Relaxed structures from a DFT study of these cases:
- the etch step (*Si)2(*SiH)SiH + H2O2(g) → (*Si)2SiH(OH) + *SiH(OH) (H2O2 breaking the Si-Si dimer bond; biaxially strained by +2%) on Si(100)-(2×1), with one H on each dimer atom
- the etch step H2O2(g) → H2O (near the surface, with no covalent bond to it) + O (on a further Si and its neighbour Si), with the surface's Si-Si parted (the first reaction of H2O2 near the Si-Si dimer bond of (*Si)2(*SiH)SiH; biaxially strained by +2%) on Si(100)-(2×1), with one H on each dimer atom

They can include metastable forms, forms that only their symmetry keeps from distorting, and reference structures, such as a clean host or a free molecule. Many lattices were held, and may come from another functional. Learned potentials proposed many of the starting structures, and made any amorphous part.

A slab (26 H, 2 O and 56 Si atoms), relaxed in r2SCAN+rVV10 with the first 32 atoms held:
84
Lattice="11.089 0 0 0 11.089 0 0 0 25" pbc="T T F"
H 0.822 0.822 6.005
H 6.364 0.82 6
H 1.95 1.95 6.005
H 7.497 1.953 6
H 3.594 3.594 6.005
H 9.136 3.592 6
H 4.723 4.723 6.005
H 10.269 4.725 6
H 0.82 6.364 6
H 6.366 6.366 6.005
H 1.953 7.497 6
H 7.495 7.495 6.005
H 3.592 9.136 6
H 9.139 9.139 6.005
H 4.725 10.269 6
H 10.267 10.267 6.005
Si 0 0 6.928
Si 5.545 0 6.928
Si 2.772 2.772 6.928
Si 8.317 2.772 6.928
Si 0 5.545 6.928
Si 5.545 5.545 6.928
Si 2.772 8.317 6.928
Si 8.317 8.317 6.928
Si 4.158 1.386 8.287
Si 9.703 1.386 8.287
Si 1.386 4.158 8.287
Si 6.931 4.158 8.287
Si 4.158 6.931 8.287
Si 9.703 6.931 8.287
Si 1.386 9.703 8.287
Si 6.931 9.703 8.287
Si 8.293 0.024 9.623
Si 5.569 2.747 9.622
Si 11.065 2.794 9.619
Si 8.339 5.517 9.618
Si 2.747 5.568 9.617
Si 0.022 8.295 9.618
Si 5.523 8.343 9.617
Si 2.799 11.067 9.618
Si 1.385 1.382 10.864
Si 4.156 4.158 10.863
Si 6.932 6.932 10.859
Si 9.704 9.703 10.868
Si 9.689 4.143 11.044
Si 1.385 6.932 11.04
Si 4.172 9.716 11.043
Si 6.932 1.387 11.054
Si 5.539 5.554 12.144
Si 11.086 0.004 12.158
Si 2.766 2.773 12.152
Si 8.318 8.312 12.153
Si 11.077 5.531 12.405
Si 2.781 8.332 12.406
Si 5.554 0.009 12.451
Si 8.311 2.759 12.455
Si 1.448 4.072 13.619
Si 6.824 4.251 13.635
Si 4.237 6.867 13.614
Si 9.623 6.997 13.619
Si 1.316 9.788 13.618
Si 9.789 1.282 13.668
Si 4.063 1.487 13.652
Si 7.037 9.612 13.653
Si 2.234 0.532 14.825
Si 0.528 2.244 14.832
Si 4.949 3.365 14.813
Si 3.253 5.063 14.784
Si 7.782 6.076 14.813
Si 6.072 7.784 14.818
Si 10.601 8.804 14.794
Si 8.902 10.501 14.841
O 6.944 1.406 15.552
H 2.596 0.165 16.229
H 0.188 2.609 16.239
H 2.891 5.431 16.186
H 8.133 5.709 16.221
H 5.713 8.135 16.226
H 10.968 8.436 16.195
H 6.574 0.846 16.253
O 7.829 2.263 16.315
H 5.227 3.141 16.268
H 8.653 10.729 16.292
H 7.287 3.073 16.364

A slab (26 H, 2 O and 56 Si atoms), relaxed in r2SCAN+rVV10 with the first 32 atoms held:
84
Lattice="11.089 0 0 0 11.089 0 0 0 25" pbc="T T F"
H 0.822 0.822 6.005
H 6.364 0.82 6
H 1.95 1.95 6.005
H 7.497 1.953 6
H 3.594 3.594 6.005
H 9.136 3.592 6
H 4.723 4.723 6.005
H 10.269 4.725 6
H 0.82 6.364 6
H 6.366 6.366 6.005
H 1.953 7.497 6
H 7.495 7.495 6.005
H 3.592 9.136 6
H 9.139 9.139 6.005
H 4.725 10.269 6
H 10.267 10.267 6.005
Si 0 0 6.928
Si 5.545 0 6.928
Si 2.772 2.772 6.928
Si 8.317 2.772 6.928
Si 0 5.545 6.928
Si 5.545 5.545 6.928
Si 2.772 8.317 6.928
Si 8.317 8.317 6.928
Si 4.158 1.386 8.287
Si 9.703 1.386 8.287
Si 1.386 4.158 8.287
Si 6.931 4.158 8.287
Si 4.158 6.931 8.287
Si 9.703 6.931 8.287
Si 1.386 9.703 8.287
Si 6.931 9.703 8.287
Si 8.284 0.031 9.621
Si 5.567 2.749 9.623
Si 11.073 2.791 9.632
Si 8.341 5.517 9.62
Si 2.752 5.559 9.621
Si 0.023 8.292 9.617
Si 5.524 8.34 9.604
Si 2.795 11.073 9.616
Si 6.933 6.942 10.849
Si 1.41 1.392 10.893
Si 4.171 4.163 10.879
Si 9.701 9.712 10.851
Si 1.381 6.915 11.036
Si 4.158 9.698 11.016
Si 6.918 1.39 11.06
Si 9.687 4.138 11.054
Si 11.071 0.012 12.147
Si 5.546 5.578 12.145
Si 8.326 8.317 12.139
Si 2.818 2.774 12.206
Si -0.001 5.515 12.422
Si 2.766 8.327 12.388
Si 5.541 11.055 12.421
Si 8.292 2.771 12.47
Si 6.859 4.333 13.644
Si 4.238 6.896 13.606
Si 9.625 7.002 13.606
Si 7.035 9.612 13.633
Si 1.25 9.736 13.585
Si 3.992 1.307 13.672
Si 9.773 1.287 13.663
Si 1.477 4.06 13.66
Si 2.142 0.42 14.819
Si 0.522 2.213 14.841
Si 3.227 5.153 14.839
Si 7.808 6.129 14.817
Si 6.074 7.808 14.817
Si 10.562 8.792 14.79
Si 8.882 10.508 14.833
O 4.786 2.114 14.901
Si 5.127 3.728 15.127
H 6.53 1.587 15.698
O 7.415 1.959 15.832
H 2.558 0.065 16.209
H 2.786 5.625 16.186
H 8.157 5.749 16.218
H 5.709 8.172 16.219
H 10.959 8.43 16.183
H 0.174 2.566 16.25
H 8.586 10.727 16.277
H 5.532 3.891 16.549
H 7.664 1.709 16.728

A slab (26 H, 2 O and 56 Si atoms), relaxed in r2SCAN+rVV10 with the first 32 atoms held:
84
Lattice="11.089 0 0 0 11.089 0 0 0 25" pbc="T T F"
H 0.822 0.822 6.005
H 6.364 0.82 6
H 1.95 1.95 6.005
H 7.497 1.953 6
H 3.594 3.594 6.005
H 9.136 3.592 6
H 4.723 4.723 6.005
H 10.269 4.725 6
H 0.82 6.364 6
H 6.366 6.366 6.005
H 1.953 7.497 6
H 7.495 7.495 6.005
H 3.592 9.136 6
H 9.139 9.139 6.005
H 4.725 10.269 6
H 10.267 10.267 6.005
Si 0 0 6.928
Si 5.545 0 6.928
Si 2.772 2.772 6.928
Si 8.317 2.772 6.928
Si 0 5.545 6.928
Si 5.545 5.545 6.928
Si 2.772 8.317 6.928
Si 8.317 8.317 6.928
Si 4.158 1.386 8.287
Si 9.703 1.386 8.287
Si 1.386 4.158 8.287
Si 6.931 4.158 8.287
Si 4.158 6.931 8.287
Si 9.703 6.931 8.287
Si 1.386 9.703 8.287
Si 6.931 9.703 8.287
Si 8.292 0.024 9.619
Si 5.567 2.748 9.62
Si 11.067 2.796 9.62
Si 8.341 5.521 9.618
Si 2.749 5.566 9.619
Si 0.023 8.292 9.618
Si 5.521 8.342 9.619
Si 2.796 11.067 9.62
Si 1.388 1.388 10.868
Si 4.158 4.157 10.866
Si 6.932 6.932 10.861
Si 9.701 9.702 10.862
Si 6.929 1.386 11.046
Si 9.704 4.157 11.045
Si 1.387 6.928 11.044
Si 4.159 9.706 11.045
Si 5.547 5.545 12.147
Si 11.088 11.087 12.147
Si 2.776 2.77 12.163
Si 8.316 8.316 12.152
Si 5.542 0.003 12.435
Si 8.315 2.773 12.426
Si 0.001 5.543 12.431
Si 2.771 8.318 12.425
Si 9.783 1.294 13.629
Si 1.472 4.071 13.647
Si 6.841 4.244 13.632
Si 4.247 6.847 13.628
Si 9.615 7.016 13.636
Si 7.017 9.615 13.637
Si 1.297 9.789 13.629
Si 4.073 1.473 13.656
Si 2.239 0.519 14.832
Si 0.527 2.228 14.815
Si 5.024 3.303 14.841
Si 3.316 5.013 14.814
Si 7.784 6.072 14.821
Si 6.076 7.783 14.823
Si 10.559 8.847 14.821
Si 8.848 10.554 14.825
H 2.573 0.136 16.233
H 0.139 2.578 16.219
H 5.408 2.97 16.241
H 2.958 5.428 16.211
H 8.14 5.714 16.226
H 5.715 8.137 16.227
H 10.919 8.492 16.225
H 8.494 10.915 16.229
O 2.822 2.7 17.265
H 1.881 2.671 17.496
H 3.447 4.419 17.717
O 3.323 3.626 18.265

A slab (26 H, 2 O and 56 Si atoms), relaxed in r2SCAN+rVV10 with the first 32 atoms held:
84
Lattice="11.089 0 0 0 11.089 0 0 0 25" pbc="T T F"
H 0.822 0.822 6.005
H 6.364 0.82 6
H 1.95 1.95 6.005
H 7.497 1.953 6
H 3.594 3.594 6.005
H 9.136 3.592 6
H 4.723 4.723 6.005
H 10.269 4.725 6
H 0.82 6.364 6
H 6.366 6.366 6.005
H 1.953 7.497 6
H 7.495 7.495 6.005
H 3.592 9.136 6
H 9.139 9.139 6.005
H 4.725 10.269 6
H 10.267 10.267 6.005
Si 0 0 6.928
Si 5.545 0 6.928
Si 2.772 2.772 6.928
Si 8.317 2.772 6.928
Si 0 5.545 6.928
Si 5.545 5.545 6.928
Si 2.772 8.317 6.928
Si 8.317 8.317 6.928
Si 4.158 1.386 8.287
Si 9.703 1.386 8.287
Si 1.386 4.158 8.287
Si 6.931 4.158 8.287
Si 4.158 6.931 8.287
Si 9.703 6.931 8.287
Si 1.386 9.703 8.287
Si 6.931 9.703 8.287
Si 8.293 0.023 9.623
Si 5.57 2.748 9.622
Si 11.064 2.793 9.619
Si 8.339 5.518 9.618
Si 2.749 5.567 9.617
Si 0.023 8.294 9.618
Si 5.523 8.344 9.617
Si 2.798 11.068 9.618
Si 1.387 1.386 10.864
Si 4.158 4.159 10.864
Si 6.932 6.933 10.86
Si 9.706 9.704 10.868
Si 9.689 4.142 11.044
Si 1.386 6.93 11.04
Si 4.172 9.717 11.043
Si 6.934 1.387 11.054
Si 5.542 5.552 12.146
Si 0.002 0.003 12.157
Si 2.769 2.774 12.154
Si 8.321 8.311 12.153
Si 11.078 5.53 12.407
Si 2.783 8.33 12.405
Si 5.557 0.009 12.45
Si 8.312 2.759 12.456
Si 1.452 4.073 13.622
Si 6.826 4.25 13.638
Si 4.24 6.866 13.615
Si 9.623 6.994 13.62
Si 1.319 9.786 13.618
Si 9.795 1.283 13.664
Si 4.066 1.486 13.653
Si 7.04 9.613 13.652
Si 2.237 0.531 14.825
Si 0.532 2.243 14.832
Si 4.953 3.364 14.815
Si 3.258 5.061 14.79
Si 7.783 6.075 14.817
Si 6.075 7.785 14.819
Si 10.603 8.8 14.793
Si 8.911 10.501 14.836
O 6.972 1.435 15.543
H 2.596 0.166 16.229
H 6.72 0.79 16.223
H 0.189 2.605 16.239
H 2.904 5.419 16.197
H 8.132 5.708 16.225
H 5.714 8.136 16.227
H 10.969 8.434 16.195
O 7.832 2.319 16.303
H 5.228 3.142 16.271
H 8.657 10.733 16.288
H 7.226 3.071 16.443

A slab (26 H, 2 O and 56 Si atoms), relaxed in r2SCAN+rVV10 with the first 32 atoms held:
84
Lattice="11.089 0 0 0 11.089 0 0 0 25" pbc="T T F"
H 0.822 0.822 6.005
H 6.364 0.82 6
H 1.95 1.95 6.005
H 7.497 1.953 6
H 3.594 3.594 6.005
H 9.136 3.592 6
H 4.723 4.723 6.005
H 10.269 4.725 6
H 0.82 6.364 6
H 6.366 6.366 6.005
H 1.953 7.497 6
H 7.495 7.495 6.005
H 3.592 9.136 6
H 9.139 9.139 6.005
H 4.725 10.269 6
H 10.267 10.267 6.005
Si 0 0 6.928
Si 5.545 0 6.928
Si 2.772 2.772 6.928
Si 8.317 2.772 6.928
Si 0 5.545 6.928
Si 5.545 5.545 6.928
Si 2.772 8.317 6.928
Si 8.317 8.317 6.928
Si 4.158 1.386 8.287
Si 9.703 1.386 8.287
Si 1.386 4.158 8.287
Si 6.931 4.158 8.287
Si 4.158 6.931 8.287
Si 9.703 6.931 8.287
Si 1.386 9.703 8.287
Si 6.931 9.703 8.287
Si 8.293 0.025 9.619
Si 5.568 2.751 9.619
Si 11.064 2.796 9.619
Si 8.338 5.521 9.62
Si 2.75 5.568 9.619
Si 0.025 8.293 9.619
Si 5.521 8.339 9.62
Si 2.796 11.064 9.619
Si 1.385 1.386 10.862
Si 4.159 4.16 10.866
Si 6.928 6.929 10.868
Si 9.704 9.703 10.862
Si 6.931 1.389 11.044
Si 9.701 4.159 11.045
Si 1.389 6.931 11.045
Si 4.157 9.7 11.046
Si 2.771 2.771 12.148
Si 8.318 8.318 12.148
Si 0 0 12.151
Si 5.54 5.547 12.163
Si 5.545 0 12.423
Si 8.315 2.774 12.433
Si 0.003 5.542 12.425
Si 2.774 8.313 12.436
Si 9.79 1.3 13.637
Si 4.073 1.472 13.628
Si 1.478 4.073 13.632
Si 6.837 4.241 13.647
Si 9.623 7.02 13.63
Si 7.017 9.617 13.628
Si 1.3 9.79 13.636
Si 4.242 6.842 13.658
Si 2.243 0.533 14.818
Si 0.535 2.243 14.818
Si 5.005 3.293 14.833
Si 3.299 5.004 14.84
Si 7.783 6.09 14.808
Si 6.077 7.8 14.83
Si 10.557 8.85 14.822
Si 8.846 10.557 14.819
H 2.599 0.183 16.225
H 0.184 2.601 16.226
H 5.366 2.898 16.225
H 2.902 5.349 16.235
H 8.157 5.74 16.22
H 5.748 8.185 16.231
H 10.908 8.489 16.229
H 8.487 10.91 16.225
O 5.514 5.497 17.291
H 6.441 5.725 17.462
O 4.839 6.47 18.138
H 4.327 5.868 18.696

A slab (26 H, 2 O and 56 Si atoms), relaxed in r2SCAN+rVV10 with the first 32 atoms held:
84
Lattice="11.089 0 0 0 11.089 0 0 0 25" pbc="T T F"
H 0.822 0.822 6.005
H 6.364 0.82 6
H 1.95 1.95 6.005
H 7.497 1.953 6
H 3.594 3.594 6.005
H 9.136 3.592 6
H 4.723 4.723 6.005
H 10.269 4.725 6
H 0.82 6.364 6
H 6.366 6.366 6.005
H 1.953 7.497 6
H 7.495 7.495 6.005
H 3.592 9.136 6
H 9.139 9.139 6.005
H 4.725 10.269 6
H 10.267 10.267 6.005
Si 0 0 6.928
Si 5.545 0 6.928
Si 2.772 2.772 6.928
Si 8.317 2.772 6.928
Si 0 5.545 6.928
Si 5.545 5.545 6.928
Si 2.772 8.317 6.928
Si 8.317 8.317 6.928
Si 4.158 1.386 8.287
Si 9.703 1.386 8.287
Si 1.386 4.158 8.287
Si 6.931 4.158 8.287
Si 4.158 6.931 8.287
Si 9.703 6.931 8.287
Si 1.386 9.703 8.287
Si 6.931 9.703 8.287
Si 8.294 0.023 9.619
Si 5.568 2.747 9.62
Si 11.065 2.796 9.619
Si 8.34 5.521 9.619
Si 2.749 5.568 9.618
Si 0.023 8.294 9.619
Si 5.521 8.341 9.619
Si 2.796 11.066 9.619
Si 1.386 1.386 10.864
Si 4.157 4.157 10.863
Si 6.933 6.933 10.864
Si 9.701 9.701 10.866
Si 6.929 1.382 11.046
Si 9.702 4.157 11.045
Si 1.387 6.932 11.044
Si 4.162 9.707 11.045
Si 5.543 5.547 12.147
Si -0.001 -0.001 12.15
Si 2.772 2.772 12.154
Si 8.312 8.32 12.158
Si 8.317 2.767 12.427
Si 11.088 5.546 12.427
Si 2.776 8.32 12.425
Si 5.55 11.085 12.438
Si 9.785 1.291 13.638
Si 4.074 1.471 13.639
Si 1.469 4.073 13.633
Si 6.849 4.248 13.627
Si 4.249 6.85 13.633
Si 9.617 7.018 13.635
Si 1.298 9.785 13.632
Si 7.02 9.616 13.655
Si 2.23 0.538 14.811
Si 0.521 2.246 14.821
Si 5.005 3.319 14.799
Si 3.298 5.024 14.815
Si 7.787 6.074 14.821
Si 6.079 7.78 14.831
Si 10.557 8.849 14.823
Si 8.847 10.555 14.84
O 5.594 0.001 16.162
H 2.59 0.176 16.222
H 0.17 2.6 16.229
H 5.362 3.008 16.223
H 2.95 5.375 16.225
H 8.144 5.709 16.224
H 5.718 8.108 16.24
H 10.925 8.486 16.225
H 8.506 10.912 16.245
H 4.69 10.802 16.364
H 5.844 1.569 17.173
O 5.964 0.634 17.415

A slab (26 H, 2 O and 56 Si atoms), relaxed in r2SCAN+rVV10 with the first 32 atoms held:
84
Lattice="11.089 0 0 0 11.089 0 0 0 22.5" pbc="T T F"
H 0.822 0.822 6.005
H 6.364 0.82 6
H 1.95 1.95 6.005
H 7.497 1.953 6
H 3.594 3.594 6.005
H 9.136 3.592 6
H 4.723 4.723 6.005
H 10.269 4.725 6
H 0.82 6.364 6
H 6.366 6.366 6.005
H 1.953 7.497 6
H 7.495 7.495 6.005
H 3.592 9.136 6
H 9.139 9.139 6.005
H 4.725 10.269 6
H 10.267 10.267 6.005
Si 0 0 6.928
Si 5.545 0 6.928
Si 2.772 2.772 6.928
Si 8.317 2.772 6.928
Si 0 5.545 6.928
Si 5.545 5.545 6.928
Si 2.772 8.317 6.928
Si 8.317 8.317 6.928
Si 4.158 1.386 8.287
Si 9.703 1.386 8.287
Si 1.386 4.158 8.287
Si 6.931 4.158 8.287
Si 4.158 6.931 8.287
Si 9.703 6.931 8.287
Si 1.386 9.703 8.287
Si 6.931 9.703 8.287
Si 8.296 0.021 9.616
Si 5.568 2.748 9.621
Si 11.086 2.79 9.62
Si 8.321 5.527 9.619
Si 2.748 5.569 9.622
Si 0.023 8.294 9.617
Si 5.527 8.322 9.62
Si 2.791 11.084 9.621
Si 1.415 1.413 10.912
Si 4.159 4.159 10.869
Si 6.902 6.902 10.91
Si 9.704 9.702 10.864
Si 6.935 1.382 11.039
Si 9.706 4.16 10.999
Si 1.383 6.935 11.043
Si 4.157 9.702 11.003
Si 0.006 0.004 12.153
Si 2.81 2.822 12.228
Si 5.496 5.508 12.227
Si 8.311 8.31 12.152
Si 8.354 2.776 12.388
Si 11.06 5.537 12.395
Si 2.78 8.344 12.398
Si 5.541 11.058 12.393
Si 9.794 1.3 13.63
Si 4.096 1.424 13.643
Si 6.895 4.216 13.632
Si 9.616 7.015 13.629
Si 7.015 9.611 13.631
Si 1.302 9.791 13.631
Si 1.431 4.114 13.654
Si 4.201 6.88 13.659
Si 2.236 0.528 14.836
Si 0.526 2.248 14.828
Si 7.788 6.078 14.825
Si 6.068 7.789 14.828
Si 10.557 8.848 14.814
Si 8.849 10.556 14.81
Si 5.708 2.607 14.907
Si 2.62 5.688 14.989
H 6.739 1.6 15.308
H 1.599 6.719 15.339
H 2.582 0.17 16.243
H 0.163 2.58 16.238
H 8.14 5.727 16.235
H 5.742 8.148 16.24
H 10.901 8.503 16.224
H 8.501 10.904 16.22
O 5.044 3.195 16.334
H 3.822 4.394 16.405
O 3.168 5.12 16.42
H 5.67 3.362 17.045
